Relaxed point defects in CsMgP (P4/nmm)

Each is one defect in a periodic cell, named by the atoms that it adds and removes. Nearby atoms may have rearranged, and its site needn't be the most stable one. Unless it was free, the lattice is the bulk crystal's, which may come from another functional.

Cs in place of one P atom (Cs17Mg16P15, charge +4), relaxed in r2SCAN+rVV10:
48
Lattice="0 9.0042 -8.4079 9.0042 0 -8.4079 -9.0042 0 -8.4079" pbc="T T T"
Cs -1.339 7.667 -22.177
Cs 1.125 5.81 -19.961
P -1.112 3.364 -18.177
P -5.64 7.893 -18.177
P -1.126 7.879 -18.153
P 3.376 7.881 -18.142
Mg 1.127 3.825 -17.215
Mg -3.424 3.41 -16.778
Mg -5.595 5.581 -16.778
Mg -1.157 5.678 -16.779
Mg 3.408 5.679 -16.776
Mg -3.327 7.849 -16.779
Mg 5.578 7.849 -16.776
Mg 1.125 7.886 -16.783
P -3.376 5.629 -15.443
P 1.123 5.558 -15.432
P 5.627 5.629 -15.439
Cs 1.123 1.124 -15.11
Cs -5.651 3.355 -13.754
Cs -1.343 3.598 -13.752
Cs 3.586 3.59 -13.772
Cs -5.409 7.661 -13.752
Cs -1.102 7.904 -13.754
Cs 3.351 7.906 -13.754
Cs -3.194 1.125 -11.554
Cs 5.447 1.129 -11.555
Cs 1.129 5.446 -11.554
Cs 1.127 1.127 -11.262
Cs -3.375 5.628 -11.346
Cs 5.628 5.627 -11.347
P -5.635 3.369 -9.768
P -1.117 7.888 -9.769
P -1.124 3.377 -9.734
P 3.379 3.379 -9.743
Mg -5.181 1.128 -8.808
Mg 7.431 1.125 -8.809
Mg 1.125 7.433 -8.809
Mg -1.119 1.126 -8.376
Mg 3.372 1.128 -8.375
Mg -3.326 3.41 -8.368
Mg 1.128 3.373 -8.374
Mg -1.157 5.579 -8.368
P -3.447 1.125 -7.023
P 1.126 1.128 -7.025
P 5.7 1.129 -7.023
P 1.128 5.702 -7.023
Cs -1.101 3.353 -5.346
Cs 1.127 1.127 -3.116

Cs in place of one P atom (Cs17Mg16P15, charge -2, atomic moments summing to 0.5 μB), loosely relaxed in r2SCAN+rVV10:
48
Lattice="0 9.0042 -8.4079 9.0042 0 -8.4079 -9.0042 0 -8.4079" pbc="T T T"
Cs -1.266 7.738 -22.064
Cs 1.121 5.689 -19.907
P -1.155 3.411 -18.298
P -5.595 7.848 -18.297
P -1.129 7.876 -18.14
P 3.389 7.872 -18.11
Mg 1.129 3.34 -16.929
Mg -1.124 5.614 -16.854
Mg -3.39 7.881 -16.853
Mg 3.368 5.606 -16.833
Mg 5.656 7.891 -16.833
Mg 1.125 7.836 -16.735
P -3.374 5.63 -15.477
P 1.119 5.576 -15.454
P 5.628 5.628 -15.488
Cs 1.104 1.1 -14.133
Cs -5.61 3.392 -13.805
Cs -1.268 3.524 -13.766
Cs -5.483 7.739 -13.771
Cs -1.136 7.868 -13.799
Cs 3.396 7.859 -13.782
Cs 3.498 3.497 -13.684
Cs -3.313 1.12 -11.498
Cs 5.557 1.137 -11.509
Cs 1.137 5.56 -11.512
Cs 5.6 5.603 -11.482
Cs -3.375 5.628 -11.4
Cs 1.131 1.132 -10.904
P -5.596 3.408 -9.894
P -1.155 7.848 -9.912
P -1.132 3.39 -9.703
P 3.383 3.385 -9.719
Mg -5.664 1.129 -8.523
Mg 7.91 1.119 -8.537
Mg 1.118 7.91 -8.534
Mg -3.398 3.368 -8.425
Mg 5.651 3.378 -8.439
Mg -1.113 5.656 -8.426
Mg 3.377 5.65 -8.439
Mg -1.168 1.125 -8.328
Mg 3.426 1.127 -8.324
Mg 1.127 3.425 -8.324
P -3.429 1.119 -7.048
P 1.127 1.127 -7.013
P 5.688 1.131 -7.042
P 1.13 5.686 -7.04
Cs -1.146 3.396 -5.373
Cs 1.131 1.132 -3.092

Cs in place of one P atom (Cs17Mg16P15, charge -4), loosely relaxed in r2SCAN+rVV10:
48
Lattice="0 9.0042 -8.4079 9.0042 0 -8.4079 -9.0042 0 -8.4079" pbc="T T T"
Cs -1.235 7.768 -22.044
Cs 1.155 5.687 -19.954
P -1.169 3.421 -18.363
P -5.585 7.837 -18.354
P -1.127 7.874 -18.148
P 3.393 7.863 -18.137
Mg -1.034 1.113 -16.882
Mg 1.14 3.286 -16.879
Mg -1.115 5.598 -16.914
Mg 3.371 5.587 -16.867
Mg -3.404 7.89 -16.915
Mg 5.67 7.885 -16.867
Mg -7.898 7.973 -16.876
Mg 1.135 7.842 -16.753
P -3.376 5.63 -15.545
P 1.128 5.598 -15.487
P 5.63 5.628 -15.517
Cs 1.111 1.129 -14.089
Cs -5.601 3.402 -13.857
Cs -1.246 3.495 -13.898
Cs -5.521 7.775 -13.922
Cs -1.154 7.857 -13.857
Cs 3.406 7.852 -13.814
Cs 3.5 3.496 -13.63
Cs 5.625 5.631 -11.569
Cs -3.32 1.147 -11.549
Cs 5.568 1.099 -11.544
Cs -3.387 5.641 -11.53
Cs 1.105 5.575 -11.55
Cs 1.128 1.125 -10.891
P -5.577 3.426 -9.976
P -1.171 7.828 -9.974
P -1.139 3.392 -9.739
P 3.383 3.381 -9.74
Mg -5.72 1.148 -8.472
Mg -3.413 3.372 -8.466
Mg 5.659 3.369 -8.506
Mg -1.117 5.665 -8.466
Mg 3.368 5.657 -8.507
Mg -1.16 1.135 -8.352
Mg 1.119 3.413 -8.351
Mg 3.415 1.118 -8.347
P -3.402 1.131 -7.086
P 5.659 1.124 -7.081
P 1.122 5.652 -7.082
P 1.127 1.126 -7.032
Cs -1.153 3.404 -5.413
Cs 1.13 1.124 -3.098

Cs in place of one P atom (Cs17Mg16P15, charge +3, atomic moments summing to 0.2 μB), loosely relaxed in r2SCAN+rVV10:
48
Lattice="0 9.0042 -8.4079 9.0042 0 -8.4079 -9.0042 0 -8.4079" pbc="T T T"
Cs -1.478 7.561 -22.09
Cs 1.13 5.767 -19.915
P -1.15 3.425 -18.306
P -5.615 7.891 -18.254
P -1.128 7.902 -18.152
P 3.384 7.905 -18.131
Mg 1.13 3.536 -17.135
Mg -1.124 5.652 -16.854
Mg -3.375 3.404 -16.824
Mg -5.602 5.634 -16.797
Mg 3.375 5.652 -16.848
Mg -3.36 7.882 -16.827
Mg 1.124 7.871 -16.778
Mg 5.615 7.883 -16.815
P 1.124 5.522 -15.487
P -3.351 5.634 -15.497
P 5.604 5.627 -15.499
Cs 1.093 0.813 -14.596
Cs -5.614 3.386 -13.789
Cs -1.309 3.601 -13.788
Cs 3.54 3.57 -13.828
Cs -1.112 7.887 -13.796
Cs 3.359 7.885 -13.795
Cs -5.285 7.583 -13.68
Cs -3.231 1.155 -11.518
Cs 5.481 1.162 -11.516
Cs 1.135 5.467 -11.533
Cs 5.565 5.601 -11.355
Cs -3.325 5.619 -11.332
Cs 1.137 1.18 -11.081
P -5.598 3.426 -9.898
P -1.135 7.889 -9.848
P -1.112 3.395 -9.694
P 3.373 3.396 -9.701
Mg -5.422 1.175 -8.771
Mg 7.664 1.173 -8.786
Mg 1.127 7.603 -8.833
Mg -1.148 1.133 -8.355
Mg -3.368 3.397 -8.42
Mg -1.144 5.629 -8.387
Mg 3.405 1.139 -8.346
Mg 1.13 3.419 -8.329
P -3.518 1.13 -7.061
P 5.783 1.133 -7.05
P 1.127 1.137 -7.025
P 1.127 5.805 -7.033
Cs -1.136 3.379 -5.378
Cs 1.128 1.151 -3.155

Cs in place of one P atom (Cs17Mg16P15, charge +1, atomic moments summing to 0.2 μB), relaxed in r2SCAN+rVV10:
48
Lattice="0 9.0042 -8.4079 9.0042 0 -8.4079 -9.0042 0 -8.4079" pbc="T T T"
Cs -1.618 7.381 -21.903
Cs 1.193 5.725 -19.905
P -1.171 3.47 -18.384
P -5.536 7.834 -18.382
P -1.087 7.918 -18.203
P 3.421 7.92 -18.123
Mg 1.095 3.369 -17.003
Mg 3.362 5.626 -16.881
Mg -1.104 5.662 -16.922
Mg -3.342 7.901 -16.92
Mg -3.327 3.41 -16.826
Mg -5.595 5.678 -16.826
Mg 1.141 7.877 -16.793
Mg 5.674 7.899 -16.817
P 1.122 5.58 -15.512
P 5.592 5.594 -15.539
P -3.338 5.667 -15.515
Cs 0.656 0.659 -14.308
Cs 3.394 3.394 -13.967
Cs -5.576 3.431 -13.817
Cs -1.252 3.637 -13.805
Cs -5.369 7.755 -13.805
Cs -1.114 7.889 -13.825
Cs 3.369 7.857 -13.826
Cs -3.278 1.191 -11.497
Cs 5.531 1.159 -11.488
Cs 1.159 5.533 -11.488
Cs 5.424 5.428 -11.417
Cs -3.345 5.658 -11.352
Cs 1.225 1.227 -11.021
P -5.603 3.402 -9.883
P -1.09 7.916 -9.849
P -1.085 3.423 -9.715
P 3.389 3.391 -9.651
Mg 7.837 1.237 -8.725
Mg 1.236 7.838 -8.726
Mg -5.636 1.096 -8.594
Mg -3.378 3.363 -8.472
Mg -1.128 1.142 -8.385
Mg -1.107 5.675 -8.41
Mg 3.45 1.137 -8.311
Mg 1.135 3.451 -8.311
P -3.424 1.123 -7.103
P 1.148 1.15 -7.029
P 5.818 1.135 -7.04
P 1.133 5.82 -7.041
Cs -1.15 3.372 -5.417
Cs 1.168 1.169 -3.155

Cs in place of one P atom (Cs17Mg16P15, charge -1, atomic moments summing to 0.6 μB), relaxed in r2SCAN+rVV10:
48
Lattice="0 9.0042 -8.4079 9.0042 0 -8.4079 -9.0042 0 -8.4079" pbc="T T T"
Cs -1.288 7.716 -22.117
Cs 1.134 5.706 -19.885
P -1.163 3.414 -18.302
P -5.592 7.842 -18.3
P -1.132 7.872 -18.119
P 3.387 7.868 -18.107
Mg 1.132 3.346 -16.947
Mg -1.122 5.608 -16.85
Mg 3.371 5.605 -16.831
Mg -3.396 7.883 -16.849
Mg 5.651 7.884 -16.831
Mg 1.128 7.837 -16.737
P -3.376 5.627 -15.487
P 1.126 5.57 -15.456
P 5.627 5.628 -15.484
Cs 1.124 1.125 -14.136
Cs -5.613 3.391 -13.804
Cs -1.287 3.538 -13.787
Cs -5.463 7.713 -13.787
Cs -1.14 7.865 -13.805
Cs 3.396 7.859 -13.795
Cs 3.539 3.539 -13.71
Cs -3.296 1.132 -11.478
Cs 5.548 1.118 -11.476
Cs 1.12 5.549 -11.479
Cs -3.375 5.626 -11.394
Cs 5.626 5.628 -11.432
Cs 1.125 1.126 -10.894
P -5.591 3.414 -9.904
P -1.162 7.841 -9.904
P -1.136 3.388 -9.699
P 3.383 3.384 -9.71
Mg -5.658 1.133 -8.54
Mg 7.909 1.118 -8.541
Mg 1.117 7.909 -8.539
Mg -3.399 3.372 -8.423
Mg 5.647 3.373 -8.442
Mg 3.372 5.648 -8.441
Mg -1.12 5.65 -8.423
Mg -1.168 1.128 -8.328
Mg 3.418 1.123 -8.328
Mg 1.123 3.419 -8.328
P -3.435 1.126 -7.049
P 1.125 1.126 -7.013
P 5.686 1.125 -7.049
P 1.125 5.685 -7.048
Cs -1.148 3.398 -5.386
Cs 1.126 1.125 -3.078

Cs in place of one P atom (Cs17Mg16P15, charge -3, atomic moments summing to 0.2 μB), loosely relaxed in r2SCAN+rVV10:
48
Lattice="0 9.0042 -8.4079 9.0042 0 -8.4079 -9.0042 0 -8.4079" pbc="T T T"
Cs -1.254 7.751 -22.102
Cs 1.151 5.7 -19.954
P -1.185 3.438 -18.392
P -5.568 7.82 -18.391
P -1.124 7.88 -18.161
P 3.395 7.861 -18.131
Mg 1.089 3.309 -16.925
Mg -1.126 5.606 -16.918
Mg 3.362 5.594 -16.852
Mg -3.398 7.88 -16.918
Mg 5.662 7.895 -16.851
Mg 1.13 7.841 -16.764
P -3.376 5.63 -15.544
P 1.114 5.591 -15.49
P 5.629 5.629 -15.508
Cs 1.12 1.128 -14.118
Cs -5.493 7.748 -13.852
Cs -5.597 3.409 -13.84
Cs -1.263 3.511 -13.848
Cs -1.157 7.851 -13.839
Cs 3.401 7.857 -13.812
Cs 3.511 3.508 -13.693
Cs 5.626 5.629 -11.561
Cs -3.303 1.148 -11.544
Cs 5.555 1.103 -11.543
Cs 1.105 5.558 -11.546
Cs -3.376 5.629 -11.437
Cs 1.127 1.126 -10.91
P -5.604 3.401 -9.911
P -1.148 7.856 -9.911
P 3.376 3.378 -9.753
P -1.142 3.397 -9.725
Mg -5.695 1.09 -8.515
Mg 7.945 1.164 -8.518
Mg 5.65 3.379 -8.509
Mg 3.377 5.652 -8.509
Mg 1.163 7.95 -8.514
Mg -1.162 1.131 -8.358
Mg 3.414 1.123 -8.357
Mg -3.409 3.363 -8.445
Mg 1.122 3.415 -8.357
Mg -1.109 5.663 -8.445
P -3.412 1.115 -7.085
P 5.665 1.139 -7.084
P 1.138 5.665 -7.083
P 1.126 1.127 -7.037
Cs -1.151 3.401 -5.404
Cs 1.127 1.126 -3.109

Mg in place of one P atom (Cs16Mg17P15, charge +3), relaxed in r2SCAN+rVV10:
48
Lattice="0 9.0042 -8.4079 9.0042 0 -8.4079 -9.0042 0 -8.4079" pbc="T T T"
Cs -1.244 7.762 -22.185
Cs 1.129 5.751 -19.899
P -1.116 3.368 -18.164
P -5.635 7.888 -18.164
P -1.129 7.874 -18.176
P 3.384 7.87 -18.153
Mg 1.118 3.739 -17.066
Mg -3.426 3.408 -16.781
Mg -5.595 5.577 -16.781
Mg -1.155 5.678 -16.781
Mg 3.4 5.677 -16.761
Mg -3.324 7.848 -16.781
Mg 1.122 7.896 -16.805
Mg 5.577 7.853 -16.762
Mg 1.127 1.128 -15.535
P -3.375 5.628 -15.423
P 1.12 5.622 -15.426
P 5.626 5.627 -15.42
Cs -5.651 3.353 -13.752
Cs -1.257 3.507 -13.772
Cs 3.495 3.495 -13.779
Cs -5.496 7.748 -13.771
Cs -1.1 7.902 -13.759
Cs 3.342 7.91 -13.756
Cs -3.252 1.126 -11.495
Cs 5.506 1.122 -11.495
Cs 1.126 5.503 -11.496
Cs 1.125 1.124 -11.361
Cs 5.63 5.628 -11.395
Cs -3.377 5.626 -11.348
P 3.381 3.38 -9.764
P -5.641 3.363 -9.725
P -1.133 3.383 -9.745
P -1.111 7.892 -9.725
Mg -5.266 1.118 -8.658
Mg 7.52 1.133 -8.659
Mg 1.134 7.52 -8.66
Mg -1.107 1.121 -8.397
Mg 3.358 1.127 -8.398
Mg -3.326 3.4 -8.352
Mg 1.128 3.357 -8.398
Mg -1.152 5.577 -8.354
P -3.382 1.119 -7.02
P 1.126 1.125 -7.035
P 5.634 1.132 -7.024
P 1.132 5.634 -7.025
Cs -1.093 3.345 -5.349
Cs 1.127 1.125 -3.05

Mg in place of one P atom (Cs16Mg17P15, charge -1), loosely relaxed in r2SCAN+rVV10:
48
Lattice="0 9.0042 -8.4079 9.0042 0 -8.4079 -9.0042 0 -8.4079" pbc="T T T"
Cs -1.249 7.757 -22.118
Cs 1.155 5.699 -19.884
P -1.2 3.441 -18.357
P -5.563 7.805 -18.357
P -1.117 7.886 -18.201
P 3.413 7.882 -18.13
Mg 1.053 3.377 -16.924
Mg -1.137 5.628 -16.911
Mg -3.375 7.868 -16.909
Mg -1.192 1.308 -16.824
Mg 3.361 5.618 -16.84
Mg -7.696 7.811 -16.825
Mg 1.128 7.879 -16.814
Mg 5.645 7.919 -16.754
P -3.371 5.634 -15.549
P 1.102 5.628 -15.506
P 5.609 5.608 -15.474
Mg 1.058 1.059 -15.017
Cs 3.323 3.321 -13.877
Cs -5.588 3.42 -13.787
Cs -1.161 7.841 -13.841
Cs 3.349 7.876 -13.823
Cs -1.286 3.594 -13.716
Cs -5.411 7.714 -13.71
Cs -3.302 1.154 -11.474
Cs 5.569 5.566 -11.517
Cs 5.594 1.111 -11.444
Cs 1.114 5.589 -11.442
Cs -3.311 5.691 -11.261
Cs 1.128 1.127 -11.199
P -5.603 3.398 -9.862
P 3.367 3.366 -9.808
P -1.121 3.412 -9.72
P -1.039 7.965 -9.626
Mg -5.627 1.052 -8.511
Mg 5.604 3.406 -8.478
Mg 3.406 5.604 -8.477
Mg -1.123 1.126 -8.405
Mg 3.364 1.136 -8.388
Mg -3.384 3.359 -8.43
Mg 1.136 3.364 -8.386
Mg -1.085 5.645 -8.345
P -3.374 1.102 -7.097
P 1.117 1.117 -7.029
P 5.58 1.182 -7.045
P 1.182 5.582 -7.044
Cs -1.132 3.35 -5.412
Cs 1.112 1.11 -3.03

Mg in place of one P atom (Cs16Mg17P15, charge -3), loosely relaxed in r2SCAN+rVV10:
48
Lattice="0 9.0042 -8.4079 9.0042 0 -8.4079 -9.0042 0 -8.4079" pbc="T T T"
Cs -1.276 7.719 -22.133
Cs 1.138 5.65 -19.877
P -1.164 3.416 -18.305
P -5.586 7.838 -18.308
P -1.129 7.875 -18.18
P 3.379 7.878 -18.167
Mg -1.117 5.611 -16.87
Mg 3.358 5.611 -16.875
Mg -3.394 7.889 -16.869
Mg 5.644 7.898 -16.873
Mg -1.071 1.15 -16.771
Mg 1.1 3.324 -16.771
Mg -7.853 7.933 -16.772
Mg 1.124 7.889 -16.801
P 5.628 5.627 -15.551
P -3.377 5.629 -15.533
P 1.126 5.679 -15.484
Mg 1.125 1.127 -14.903
Cs -5.597 3.408 -13.83
Cs -1.156 7.848 -13.833
Cs 3.385 7.871 -13.841
Cs -1.241 3.491 -13.718
Cs 3.527 3.536 -13.729
Cs -5.519 7.769 -13.717
Cs -3.351 1.134 -11.474
Cs 5.606 1.113 -11.475
Cs -3.381 5.631 -11.457
Cs 1.117 5.604 -11.472
Cs 5.632 5.625 -11.405
Cs 1.126 1.123 -11.176
P -5.6 3.399 -9.892
P -1.148 7.853 -9.889
P -1.126 3.375 -9.758
P 3.383 3.379 -9.769
Mg -3.392 3.357 -8.467
Mg 5.647 3.368 -8.46
Mg -1.107 5.641 -8.468
Mg 3.369 5.645 -8.461
Mg -5.682 1.102 -8.363
Mg -1.115 1.123 -8.392
Mg 3.366 1.126 -8.392
Mg 1.128 3.364 -8.392
P -3.326 1.127 -7.075
P 5.577 1.124 -7.076
P 1.126 5.575 -7.079
P 1.126 1.125 -7.024
Cs -1.137 3.384 -5.431
Cs 1.127 1.125 -3.021

Mg in place of one Cs atom (Cs15Mg17P16, charge +1), loosely relaxed in r2SCAN+rVV10:
48
Lattice="0 9.0042 -8.4079 9.0042 0 -8.4079 -9.0042 0 -8.4079" pbc="T T T"
Cs -1.036 7.994 -22.196
Cs 1.104 5.696 -19.878
P -1.168 3.4 -18.267
P -5.631 7.861 -18.262
P -1.021 8.01 -18.201
P 3.238 7.988 -18.204
Mg 1.101 3.366 -16.909
Mg -1.127 5.614 -16.855
Mg 3.332 5.607 -16.861
Mg -3.42 7.899 -16.853
Mg 5.621 7.9 -16.865
Mg 1.112 7.787 -16.698
P 1.096 1.127 -15.597
P -3.396 5.632 -15.551
P 5.607 5.626 -15.566
P 1.105 5.575 -15.457
Cs -1.044 3.273 -13.795
Cs 3.228 3.262 -13.776
Cs -5.605 3.418 -13.795
Cs -1.188 7.833 -13.786
Cs 3.397 7.841 -13.807
Cs -5.767 7.986 -13.785
Cs -3.332 1.125 -11.469
Cs 5.534 1.129 -11.466
Cs -3.399 5.623 -11.464
Cs 1.107 5.556 -11.472
Cs 5.606 5.628 -11.47
Mg 1.033 1.122 -9.988
P -5.634 3.392 -9.858
P -1.165 7.861 -9.86
P -1.023 3.245 -9.791
P 3.244 3.27 -9.799
Mg -5.667 1.126 -8.501
Mg 7.862 1.127 -8.505
Mg 5.619 3.362 -8.453
Mg -1.125 5.647 -8.453
Mg 3.338 5.644 -8.45
Mg 1.101 7.891 -8.5
Mg -3.426 3.354 -8.449
Mg -1.251 1.125 -8.273
Mg 3.435 1.128 -8.316
Mg 1.115 3.467 -8.298
P 1.102 1.126 -7.085
P 5.651 1.126 -7.06
P 1.102 5.678 -7.054
P -3.46 1.128 -7.045
Cs -1.188 3.423 -5.385
Cs 1.104 1.126 -3.117

P in place of one Mg atom (Cs36Mg35P37, charge +3), relaxed in r2SCAN+rVV10:
108
Lattice="0 13.5063 -8.4079 13.5063 0 -8.4079 -13.5063 0 -8.4079" pbc="T T T"
Cs -1.118 12.368 -22.209
Cs 3.377 12.318 -22.129
Cs -3.368 10.119 -19.841
Cs 1.12 10.112 -19.815
P -1.105 3.379 -18.191
P 3.376 7.805 -18.164
P -5.632 7.886 -18.184
P -1.121 7.871 -18.185
P -5.649 12.377 -18.19
P -1.134 12.38 -18.188
P 3.376 12.367 -18.178
P 7.886 12.38 -18.188
P -10.13 12.735 -18.011
Mg 1.064 3.438 -16.817
Mg -1.151 5.652 -16.817
Mg -7.864 7.871 -16.812
Mg -3.377 7.878 -16.817
Mg 1.111 7.886 -16.813
Mg 5.642 7.886 -16.813
Mg -5.603 10.105 -16.817
Mg -1.126 10.129 -16.817
Mg 3.376 10.121 -16.802
Mg 7.879 10.129 -16.817
Mg -7.817 12.319 -16.817
Mg -3.369 12.366 -16.821
Mg 1.122 12.377 -16.817
Mg 5.631 12.377 -16.817
Mg 10.122 12.366 -16.821
Mg 3.377 5.707 -16.66
Mg -10.13 10.048 -16.659
P 1.48 1.125 -15.622
P -3.369 5.623 -15.449
P 1.122 5.606 -15.444
P 5.631 5.607 -15.443
P -3.384 10.134 -15.449
P 1.125 10.121 -15.446
P 5.628 10.122 -15.446
P 10.137 10.134 -15.449
P -7.875 10.15 -15.443
Cs -5.61 3.382 -13.819
Cs -1.118 3.389 -13.8
Cs 7.871 3.388 -13.801
Cs -10.129 7.834 -13.759
Cs -5.617 7.87 -13.793
Cs -1.135 7.887 -13.793
Cs 3.377 7.922 -13.76
Cs 7.888 7.887 -13.794
Cs 12.371 7.869 -13.794
Cs -5.635 12.368 -13.801
Cs -1.143 12.375 -13.819
Cs 3.377 12.393 -13.836
Cs 7.896 12.374 -13.818
Cs 3.376 3.439 -13.721
Cs -7.817 1.125 -11.505
Cs -3.333 1.125 -11.467
Cs 1.138 1.126 -11.389
Cs 5.615 1.125 -11.389
Cs -12.394 5.621 -11.426
Cs -7.867 5.62 -11.426
Cs -3.368 5.637 -11.432
Cs 1.12 5.645 -11.408
Cs 5.633 5.645 -11.407
Cs 10.121 5.638 -11.433
Cs -7.873 10.112 -11.408
Cs -3.386 10.12 -11.432
Cs 1.114 10.137 -11.425
Cs 5.641 10.137 -11.425
P -5.648 3.379 -9.784
P -1.133 3.376 -9.78
P 3.377 3.39 -9.77
P 7.887 3.377 -9.78
P -5.632 7.871 -9.777
P -1.121 7.886 -9.776
P 3.377 7.952 -9.756
P -1.105 12.378 -9.783
P -10.13 3.023 -9.603
Mg -5.547 1.125 -8.566
Mg 12.3 1.125 -8.566
P -10.13 1.126 -8.409
Mg -1.133 1.125 -8.424
Mg 3.376 1.125 -8.409
Mg 7.887 1.125 -8.424
Mg -7.817 3.438 -8.409
Mg -3.369 3.391 -8.414
Mg 1.122 3.38 -8.409
Mg 5.632 3.38 -8.409
Mg 10.122 3.391 -8.413
Mg -1.126 5.628 -8.409
Mg 3.377 5.635 -8.394
Mg 7.879 5.628 -8.409
Mg -5.603 5.652 -8.409
Mg -3.377 7.878 -8.409
Mg 1.111 7.871 -8.405
Mg -1.151 10.105 -8.409
Mg 1.064 12.319 -8.409
P -8.233 1.125 -7.214
P -3.45 1.125 -7.062
P 10.203 1.125 -7.062
P 1.112 1.125 -7.047
P 5.641 1.125 -7.048
P -3.384 5.623 -7.042
P 1.125 5.635 -7.038
P 5.628 5.635 -7.038
P 1.122 10.15 -7.035
Cs -1.143 3.382 -5.41
Cs 3.376 3.364 -5.428
Cs -3.421 1.125 -3.059
Cs 1.063 1.126 -3.096

One P vacancy (Cs36Mg36P35, charge +2, atomic moments summing to 0.2 μB), relaxed in r2SCAN+rVV10:
107
Lattice="0 13.5063 -8.4079 13.5063 0 -8.4079 -13.5063 0 -8.4079" pbc="T T T"
Cs -1.17 12.336 -22.207
Cs 3.427 12.331 -22.203
Cs -3.389 10.117 -19.822
Cs 1.126 10.118 -19.833
P -1.104 3.356 -18.17
P -5.628 7.879 -18.184
P -1.124 7.868 -18.18
P 3.376 7.868 -18.178
P -10.15 12.402 -18.17
P -5.638 12.382 -18.18
P -1.127 12.379 -18.191
P 3.378 12.379 -18.191
P 7.89 12.381 -18.178
Mg 1.125 3.557 -16.964
Mg -3.405 3.399 -16.806
Mg -1.147 5.657 -16.806
Mg 3.398 5.657 -16.803
Mg -3.383 7.889 -16.82
Mg 1.125 7.887 -16.819
Mg 5.634 7.889 -16.817
Mg -10.107 10.101 -16.806
Mg -5.617 10.123 -16.82
Mg -1.124 10.131 -16.816
Mg 3.376 10.132 -16.815
Mg 7.869 10.123 -16.817
Mg -7.849 12.359 -16.806
Mg -3.375 12.382 -16.816
Mg 1.126 12.374 -16.816
Mg 5.626 12.382 -16.815
Mg 10.101 12.359 -16.803
P -3.378 5.629 -15.452
P -7.877 10.128 -15.452
P -3.376 10.13 -15.451
P 1.125 5.598 -15.443
P 5.629 5.628 -15.448
P 1.126 10.119 -15.446
P 5.627 10.13 -15.449
P 10.129 10.129 -15.448
Cs -5.632 3.386 -13.793
Cs -1.175 3.426 -13.795
Cs 3.422 3.421 -13.799
Cs 7.883 3.383 -13.792
Cs -10.12 7.873 -13.793
Cs -5.627 7.878 -13.793
Cs -1.135 7.884 -13.794
Cs 3.384 7.882 -13.792
Cs 7.879 7.878 -13.792
Cs 12.374 7.875 -13.792
Cs -5.622 12.371 -13.793
Cs -1.128 12.377 -13.8
Cs 3.379 12.379 -13.799
Cs 7.875 12.374 -13.792
Cs -7.825 1.126 -11.484
Cs -12.38 5.682 -11.484
Cs 1.126 10.076 -11.484
Cs -3.388 1.126 -11.425
Cs 1.126 1.126 -11.381
Cs 5.639 1.125 -11.425
Cs -7.878 5.628 -11.429
Cs -3.391 5.643 -11.413
Cs 1.126 5.639 -11.425
Cs 5.64 5.64 -11.414
Cs 10.129 5.628 -11.433
Cs -7.864 10.115 -11.413
Cs -3.377 10.129 -11.429
Cs 5.628 10.129 -11.433
P -10.151 3.355 -9.761
P -5.638 3.376 -9.77
P -1.127 3.378 -9.783
P 3.379 3.378 -9.784
P 7.89 3.375 -9.772
P -5.627 7.879 -9.776
P -1.125 7.89 -9.77
P 3.375 7.889 -9.772
P -1.104 12.402 -9.76
Mg -9.949 1.125 -8.556
Mg 12.201 1.126 -8.556
Mg 1.127 12.2 -8.556
Mg -5.619 1.125 -8.411
Mg -1.132 1.125 -8.408
Mg 3.383 1.126 -8.408
Mg 7.871 1.126 -8.411
Mg -7.849 3.398 -8.396
Mg -3.374 3.375 -8.407
Mg 1.126 3.383 -8.408
Mg 5.626 3.375 -8.408
Mg -5.617 5.634 -8.409
Mg -1.124 5.626 -8.407
Mg 3.376 5.626 -8.408
Mg 7.868 5.634 -8.412
Mg -3.383 7.868 -8.409
Mg 1.126 7.87 -8.411
Mg 5.634 7.868 -8.412
Mg -1.147 10.101 -8.396
P 1.126 1.125 -7.052
P -7.908 1.125 -7.035
P -3.386 1.125 -7.038
P 5.638 1.126 -7.038
P 10.159 1.126 -7.035
P -3.375 5.627 -7.041
P 1.126 5.638 -7.038
P 5.628 5.627 -7.043
P 1.127 10.159 -7.035
Cs -1.127 3.378 -5.391
Cs 3.38 3.38 -5.392
Cs -3.43 1.125 -3.076
Cs 1.126 1.125 -3.092
